Relaxed structures: Pnma Co2Si(001) on Pnma LaYO3(001)

3 cells of Co2Si(001) on 1 of LaYO3(001), with [1-10] along [100]; the film is strained by +3.0% and −5.0% in the plane and +1.7% along its normal. The learned potential PET-MAD placed the film on the substrate, for up to three pairs of terminations. DFT then relaxed up to 6 Å on each side of the interface, with the rest of the substrate held and the rest of the film rigid, and the same atoms of each slab alone.

The strained slab of Pnma Co2Si(001) alone (48 Co and 24 Si atoms), relaxed in r2SCAN+rVV10:
72
Lattice="6.0746 0 0 0 8.4871 0 0 0 25.92" pbc="T T F"
Co 0.98 1.416 6.462
Co 3.005 4.245 6.462
Co 5.029 7.074 6.462
Si 5.106 2.772 6.636
Si 1.056 5.601 6.636
Si 3.081 8.431 6.636
Co 3.075 2.075 7.486
Co 5.101 4.904 7.486
Co 1.051 7.733 7.486
Co 5.067 0.679 7.747
Co 1.018 3.508 7.747
Co 3.042 6.337 7.747
Si 1.001 1.4 8.697
Si 3.026 4.229 8.697
Si 5.051 7.058 8.697
Co 2.955 0.038 8.976
Co 4.98 2.867 8.976
Co 0.93 5.696 8.976
Co 2.637 2.374 9.887
Co 4.662 5.203 9.887
Co 0.612 8.032 9.887
Si 4.529 1.055 10.166
Si 0.479 3.884 10.166
Si 2.505 6.713 10.166
Co 0.446 1.783 10.977
Co 2.471 4.612 10.977
Co 4.496 7.441 10.977
Co 2.476 0.363 11.412
Co 4.501 3.192 11.412
Co 0.451 6.021 11.412
Si 2.482 2.484 12.19
Si 4.506 5.313 12.19
Si 0.457 8.142 12.19
Co 4.635 0.977 12.504
Co 0.585 3.806 12.504
Co 2.61 6.635 12.504
Co 0.947 1.436 13.418
Co 2.972 4.265 13.418
Co 4.997 7.094 13.418
Si 5.129 2.756 13.732
Si 1.079 5.585 13.732
Si 3.104 8.414 13.732
Co 3.126 2.038 14.499
Co 5.151 4.867 14.499
Co 1.101 7.696 14.499
Co 5.153 0.62 14.925
Co 1.104 3.449 14.925
Co 3.129 6.278 14.925
Si 1.062 1.352 15.73
Si 3.087 4.181 15.73
Si 5.112 7.01 15.73
Co 2.957 0.033 16.036
Co 4.982 2.862 16.036
Co 0.932 5.691 16.036
Co 2.616 2.384 16.911
Co 4.641 5.213 16.911
Co 0.592 8.042 16.911
Si 4.569 1.024 17.185
Si 0.519 3.853 17.185
Si 2.544 6.682 17.185
Co 0.472 1.762 18.098
Co 2.496 4.591 18.098
Co 4.521 7.42 18.098
Co 2.481 0.353 18.43
Co 4.506 3.182 18.43
Co 0.456 6.011 18.43
Si 2.439 2.51 19.235
Si 4.464 5.339 19.235
Si 0.414 8.168 19.235
Co 4.549 1.031 19.414
Co 0.499 3.86 19.414
Co 2.524 6.689 19.414
